Relaxed structures: amorphous Si63Al37 oxynitride with 21% N

A learned potential made each cell by melting and quenching, and set its density. DFT then relaxed only the atoms.

A cell of the glass (Al11N11O40Si20), relaxed in r2SCAN:
82
Lattice="10.1643 0 0 0 10.1643 0 0 0 10.1643" pbc="T T T"
O 1.415 5.196 0.269
O 2.823 7.908 0.45
Al 3.017 6.171 0.485
Si 2.594 9.492 0.465
N 3.855 0.534 0.624
Al 5.772 0.844 0.596
N 6.204 7.321 0.623
Si 0.638 0.858 0.819
O 9.806 7.821 0.763
N 1.563 2.312 0.868
N 9.221 0.411 1.109
Al 10.14 6.066 1.083
Al 7.733 3.603 1.226
O 4.224 3.172 1.318
N 8.555 5.326 1.326
Si 3.192 1.931 1.395
O 6.719 2.088 1.542
Si 7.172 6.205 1.585
O 6.176 4.836 1.818
O 6.562 9.819 1.76
N 1.571 9.859 1.948
O 3.442 5.458 2.124
Si 6.079 8.304 2.067
Al 7.96 1.047 2.333
Si 4.688 4.366 2.312
Al 0.387 8.382 2.333
O 8.918 2.748 2.491
O 0.993 6.696 2.472
O 7.161 7.303 2.835
O 3.06 1.684 3.012
O 4.737 8.35 3.019
O 1.108 3.953 3.151
Al 1.964 5.451 3.278
Si 2.013 0.547 3.452
Si 10.107 2.938 3.631
O 4.869 4.016 3.864
O 9.723 8.722 3.881
N 0.538 1.247 4.021
N 8.008 0.671 4.239
O 2.77 9.601 4.349
Si 4.339 9.101 4.431
O 5.331 0.197 4.548
Si 9.556 0.105 4.669
O 2.824 5.845 4.684
O 9.456 3.602 4.958
Si 6.63 0.883 5.246
Si 5.335 3.816 5.417
O 0.015 6.212 5.387
O 6.132 2.428 5.524
Al 9.363 7.735 5.515
O 4.436 8.191 5.75
O 6.227 5.036 5.976
Si 9.983 4.72 6.057
Si 2.754 5.206 6.131
O 9.968 9.491 6.121
O 3.857 3.828 6.249
O 7.887 7.146 6.217
N 1.392 4.309 6.544
O 6.911 0.179 6.663
Si 7.36 5.792 6.937
O 1.862 1.329 6.976
Al 2.366 2.913 7.222
O 3.29 6.29 7.181
Si 3.711 7.861 7.175
N 8.695 4.696 7.263
O 2.38 8.71 7.397
Al 1.296 10.022 7.589
O 8.458 1.907 7.822
Si 7.561 0.549 8.106
O 6.64 6.145 8.35
O 4.79 8.021 8.395
Si 8.644 3.41 8.457
O 8.549 9.488 8.544
O 2.655 3.39 8.874
O 6.402 0.745 9.182
O 10.143 3.37 9.152
Si 5.49 6.82 9.273
O 7.603 3.569 9.642
N 1.142 9.981 9.592
O 4.359 5.75 9.698
Si 1.405 3.569 9.837
Al 9.431 9.268 9.975

A cell of the glass (Al12N10O39Si18), relaxed in r2SCAN:
79
Lattice="10.0001 0 0 0 10.0001 0 0 0 10.0001" pbc="T T T"
Al 6.231 1.815 0.12
Si 3.082 2.631 0.09
Si 7.247 6.633 0.142
O 1.797 1.652 0.427
N 4.208 8.66 0.505
O 8.662 7.373 0.565
O 2.72 4.111 0.738
Si 0.245 1.984 0.847
N 4.541 2.138 0.809
Si 3.821 5.24 1.143
Si 0.175 7.175 1.333
O 6.33 6.687 1.44
Al 8.632 9.352 1.361
O 3.123 6.656 1.711
O 6.785 2.525 1.784
O 0.392 3.214 1.848
O 9.157 1.099 1.904
O 0.196 5.718 1.922
Si 3.736 8.272 2.141
Si 5.18 2.882 2.179
O 4.829 4.486 2.187
N 0.049 8.476 2.357
O 7.323 8.892 2.458
Si 6.45 7.573 2.797
Al 8.147 2.285 2.921
Si 0.155 4.419 2.89
O 2.508 9.091 2.871
N 4.902 8.021 3.32
N 8.622 3.977 3.52
O 5.015 2.24 3.649
Si 1.059 8.814 3.672
O 1.305 4.533 3.97
N 6.927 6.448 3.987
O 7.437 1.435 4.523
Si 7.617 4.915 4.521
O 0.287 0.071 4.728
O 1.31 7.788 4.859
Si 5.923 2.27 5.01
Al 4.519 7.444 5.006
O 6.5 3.801 5.096
Al 8.529 0.192 5.355
Al 2.13 4.949 5.403
O 3.284 6.278 5.413
Si 7.297 7.151 5.532
O 7.77 8.676 5.554
N 8.364 5.849 5.782
O 3.707 8.806 5.816
O 2.993 3.622 6.023
N 4.947 1.609 6.264
O 5.787 7.131 6.292
Al 2.218 7.451 6.413
Al 0.941 0.192 6.541
Si 4.072 0.104 6.716
O 1.026 5.69 6.652
N 2.563 0.946 6.85
Si 3.422 2.42 6.926
O 9.17 0.648 7.002
Si 9.425 5.644 7.075
O 1.16 8.627 7.37
O 8.811 4.265 7.734
O 6.067 4.93 7.729
Al 5.1 6.37 7.941
O 3.38 7.123 7.908
O 9.155 6.889 8.061
O 4.846 9.558 8.052
Si 7.32 4.21 8.434
O 3.419 2.831 8.511
Al 0.139 8.141 8.723
Al 8.493 0.812 8.757
O 6.964 2.657 8.766
O 6.305 7.519 9.025
O 9.369 2.118 9.537
Si 5.545 9.089 9.458
O 9.444 9.51 9.586
O 4.314 5.848 9.714
Al 3.119 7.309 9.682
N 6.882 0.135 9.775
O 7.514 5.099 9.808
O 1.232 7.378 9.99

A cell of the glass (Al11N11O40Si20), relaxed in r2SCAN:
82
Lattice="10.1643 0 0 0 10.1643 0 0 0 10.1643" pbc="T T T"
Si 9.372 4.822 0.145
Si 3.876 9.435 0.155
O 6.799 6.278 0.325
O 2.126 6.612 0.611
N 4.793 8.094 0.657
Si 9.089 0.492 1.014
O 0.493 9.92 1.108
O 2.045 1.826 1.417
O 9.375 1.97 1.514
O 5.591 4.228 1.653
N 8.771 4.674 1.732
N 3.186 9.59 1.677
O 7.823 10.054 1.742
Al 7.105 5.529 1.89
Si 1.893 0.374 2.021
Si 2.007 6.452 2.23
Si 4.244 8.361 2.304
O 2.019 4.863 2.465
Al 6.516 0.37 2.786
O 5.868 1.943 2.778
Al 9.396 3.245 2.753
O 3.378 7.136 2.904
O 0.699 7.028 3.013
Si 5.325 3.411 3.147
O 6.804 6.779 3.113
N 5.413 9.127 3.243
O 1.677 0.26 3.594
O 0.918 2.778 3.797
O 3.859 3.428 3.8
Al 2.238 4.072 3.975
O 6.3 4.265 4.158
O 8.624 3.247 4.315
Al 0.05 6.185 4.391
O 8.661 8.407 4.411
O 9.571 0.773 4.5
Si 7.485 7.206 4.513
Si 0.944 1.315 4.573
O 7.02 0.255 4.674
N 8.449 5.872 4.933
Si 5.606 9.373 4.88
Si 7.691 4.319 5.052
Si 8.553 9.873 5.099
N 1.429 5.27 5.228
O 4.364 0.074 5.41
N 6.379 8.081 5.756
N 1.67 1.285 6.107
Si 3.118 0.334 6.461
O 7.332 4.023 6.631
O 2.654 8.964 6.746
O 8.876 9.766 6.697
Si 1.198 5.265 6.885
O 10.048 6.223 7.19
Al 0.574 2.162 7.443
O 1.108 3.803 7.52
Si 6.624 8.372 7.474
O 4 1.121 7.61
N 8.8 2.04 7.681
N 6.62 10.135 7.93
Si 8.272 0.482 7.963
O 2.261 6.129 8.009
O 8.021 7.716 8.019
Al 2.174 7.95 8.025
Si 7.632 3.267 8.063
Si 9.466 7.13 8.395
O 5.495 7.62 8.366
Si 5.387 1.141 8.496
O 0.45 8.36 8.486
N 6.097 2.706 8.824
O 1.17 1.414 8.992
O 8.358 4.228 9.151
O 2.586 9.16 9.318
O 9.043 0.086 9.498
Al 0.83 9.858 9.453
O 4.507 5.58 9.617
Al 2.614 5.321 9.704
O 3.24 3.593 9.839
O 9.538 6.389 9.806
O 4.781 0.545 9.904
Si 5.482 6.902 9.86
Al 5.036 3.866 10.042
O 0.752 4.196 10.126
Al 1.735 2.712 10.157

A cell of the glass (Al11N11O40Si20), relaxed in r2SCAN:
82
Lattice="10.1643 0 0 0 10.1643 0 0 0 10.1643" pbc="T T T"
O 8.835 9.116 0.383
O 10.128 4.28 0.511
O 6.753 0.609 0.622
O 3.462 4.151 0.726
O 3.193 6.979 0.703
O 8.717 2.039 0.788
Al 4.361 2.74 0.905
Si 9.456 7.809 1.036
Al 4.726 7.881 1.117
O 6.097 3.039 1.21
O 5.783 6.604 1.27
Si 7.155 1.888 1.544
Si 9.917 3.027 1.485
O 1.085 2.159 1.639
Al 7.177 5.778 1.606
Al 1.843 6.816 1.816
O 8.477 6.836 1.858
N 0.639 8.137 2.007
O 3.693 1.683 2.337
O 4.936 8.801 2.697
Si 2.047 1.578 2.807
O 9.329 3.694 2.841
O 1.844 5.677 3.071
N 2.131 10.082 3.109
N 7.473 1.93 3.245
O 6.987 4.826 3.192
O 9.645 0.241 3.294
Si 0.669 9.246 3.303
Al 3.915 10.161 3.29
Si 7.962 3.544 3.749
O 7.285 9.496 3.703
O 4.248 6.215 3.868
Si 8.242 0.57 4.062
O 1.632 2.277 4.184
Si 5.923 8.804 4.234
Si 2.839 5.597 4.356
Al 5.802 5.744 4.438
O 0.466 8.548 4.755
O 3.187 4.091 4.856
N 4.839 10.031 4.873
N 6.499 7.371 5.007
N 8.138 3.598 5.426
Si 2.269 2.933 5.542
N 2.076 6.458 5.635
O 8.417 0.756 5.68
O 5.696 4.574 5.694
N 9.249 6.359 5.75
Si 0.535 7.283 5.755
Si 4.656 0.948 6.196
Al 9.534 4.56 6.19
Si 7.785 7.2 6.196
O 5.943 1.963 6.26
Si 6.642 3.44 6.294
N 1 3.698 6.389
N 3.207 1.82 6.516
O 8.184 8.663 6.791
Si 8.391 0.054 7.165
Si 2.278 6.756 7.336
O 0.907 7.68 7.328
O 7.22 6.393 7.531
O 4.789 10.119 7.608
O 3.543 7.706 7.795
O 6.935 3.794 7.877
Si 1.326 4.088 8.009
O 9.537 0.492 8.213
O 9.821 4.697 8.197
O 7.198 0.402 8.362
Al 2.848 1.589 8.399
N 2.322 5.42 8.393
Si 6.644 5.264 8.527
Si 3.724 9.127 8.483
O 2.483 10.063 8.758
O 1.704 2.794 8.868
O 5.177 5.492 9.022
Al 5.672 0.473 9.303
O 4.379 1.725 9.553
Al 8.534 0.405 9.703
Si 9.426 5.318 9.664
Al 3.599 5.436 9.779
O 4.764 9.043 9.824
O 7.756 5.262 9.889
O 10.033 6.766 10.001

A cell of the glass (Al12N10O41Si19), relaxed in r2SCAN:
82
Lattice="10.1368 0 0 0 10.1368 0 0 0 10.1368" pbc="T T T"
O 5.269 0.681 0.026
O 3.476 3.355 0.28
O 6.177 3.714 0.278
Al 4.952 7.423 0.266
O 8.924 7.721 0.261
Si 0.533 8.045 0.337
O 6.449 8.429 0.305
O 8.409 0.628 0.353
Si 10.023 0.814 0.568
Si 4.791 3.686 1.108
O 6.259 6.486 1.637
Al 7.691 7.566 1.632
O 1.297 7.919 1.724
Al 4.634 0.718 1.786
O 4.032 7.42 1.985
O 0.355 0.971 2.102
O 2.983 0.134 2.304
O 4.765 2.467 2.286
O 4.572 4.795 2.388
O 8.642 6.231 2.384
Si 5.125 6.383 2.727
Al 2.691 8.449 2.653
O 7.86 8.858 2.802
O 5.514 9.896 2.873
Al 1.706 1.121 3.155
O 2.295 2.918 3.401
Al 4.043 3.591 3.725
O 7.931 3.978 3.723
Si 8.81 5.386 3.696
Si 6.913 9.826 3.671
O 7.31 1.282 3.82
O 0.26 4.892 3.788
Si 1.561 4.141 4.331
O 2.922 5.091 4.392
N 5.388 6.586 4.378
Si 7.972 2.56 4.534
N 2.648 8.139 4.485
O 9.504 2.173 4.779
N 1.468 0.562 4.951
N 8.355 6.392 5.112
Al 3.587 6.68 5.149
N 6.774 9.032 5.219
O 4.835 3.408 5.263
Si 6.772 7.232 5.257
Si 1.611 9.059 5.442
O 0.149 8.34 5.678
Si 0.573 1.781 5.79
N 1.381 3.357 5.828
O 7.262 2.821 5.985
Si 9.633 6.944 6.177
O 0.781 5.904 6.405
Si 5.761 3.046 6.53
O 6.399 7.364 6.887
Si 6.322 9.023 6.885
N 3.628 6.699 7.001
Si 1.19 4.477 7.083
O 2.128 9.092 7.181
O 4.673 9.385 7.283
N 0.108 1.38 7.371
O 5.188 1.875 7.421
O 8.995 7.168 7.659
Si 3.51 8.202 7.734
O 5.846 4.301 7.771
O 10.06 4.087 7.996
O 2.513 4.275 8.127
O 7.005 9.84 8.078
Al 4.084 5.361 8.176
Al 1.294 0.252 8.329
Al 4.518 0.739 8.506
Si 9.608 2.572 8.481
O 2.806 1.224 8.677
O 7.99 2.877 8.709
Si 7.013 4.128 9.075
Si 9.117 6.587 9.152
O 7.958 5.445 9.333
O 3.715 8.321 9.333
Al 2.222 2.795 9.385
O 0.614 6.661 9.494
O 4.66 5.837 9.708
N 0.465 2.245 9.839
N 0.65 9.607 9.835
Al 6.98 9.996 9.847

A cell of the glass (Al11N11O40Si20), relaxed in r2SCAN:
82
Lattice="10.1643 0 0 0 10.1643 0 0 0 10.1643" pbc="T T T"
Si 6.826 1.653 0.236
N 6.671 6.483 0.207
Si 5.13 7.091 0.265
Al 7.576 4.778 0.357
N 3.866 6.038 0.639
O 9.159 7.383 0.68
Si 4.411 10.022 0.795
O 8.236 1.515 1.065
O 5.008 8.498 1.057
N 5.616 0.976 1.256
Si 1.465 9.416 1.284
O 0.281 0.255 1.732
O 1.707 4.718 1.664
Al 2.511 6.226 1.785
N 2.944 10.083 1.887
O 7.708 4.577 2.039
O 1.239 7.788 1.98
Si 9.403 1.452 2.182
Si 9.726 7.248 2.188
O 10.069 2.941 2.33
Si 0.586 4.345 2.743
O 9.928 5.772 2.816
Al 5.744 1.31 3.059
O 8.959 8.194 3.208
O 6.629 2.67 3.422
Si 7.127 4.179 3.446
Si 2.911 0.644 3.484
O 3.258 6.157 3.458
O 8.931 1.042 3.688
O 4.172 1.554 3.692
O 5.872 5.208 3.726
N 1.625 1.368 4.263
N 1.383 4.227 4.33
O 6.048 10.041 4.322
Si 4.704 5.997 4.391
O 3.262 9.361 4.592
O 8.151 4.215 4.697
O 5.138 7.53 4.671
Si 2.316 5.558 4.809
Al -0.001 0.755 4.897
Al 8.951 8.439 4.933
Si 4.86 9.067 5.031
Si 1.558 2.767 5.244
O 0.428 9.24 5.153
O 1.618 6.881 5.33
N 3.812 5.23 5.622
Al 8.334 2.886 5.732
O 8.714 6.911 5.663
Al 1.926 8.538 5.652
Si 6.695 0.194 5.981
N 0.012 2.297 6.03
O 6.921 1.793 6.129
N 8.193 9.655 6.158
O 2.734 2.984 6.369
N 5.252 9.556 6.599
Si 3.916 4.036 6.868
O 5.356 3.461 7.191
Si 9.158 6.738 7.157
O 2.519 8.647 7.328
O 10.088 5.447 7.355
O 8.376 3.156 7.563
O 9.98 8.15 7.706
Si 9.877 2.395 7.774
Al 6.669 2.669 7.999
Al 4.168 9.039 8.027
Al 8.775 9.643 7.959
O 9.723 0.906 8.325
O 3.486 4.714 8.28
O 8.015 6.672 8.273
O 0.714 3.382 8.592
Al 1.331 8.006 8.609
O 4.323 7.336 8.813
O 6.762 1.131 8.85
Si 0.324 4.974 8.888
Si 3.218 5.962 9.231
N 1.546 6.243 9.199
O 7.853 8.983 9.294
O 4.054 10.077 9.395
Si 7.92 7.448 9.738
O 6.749 3.294 9.876
O 9.233 4.896 9.885
O 1.473 9.111 9.9
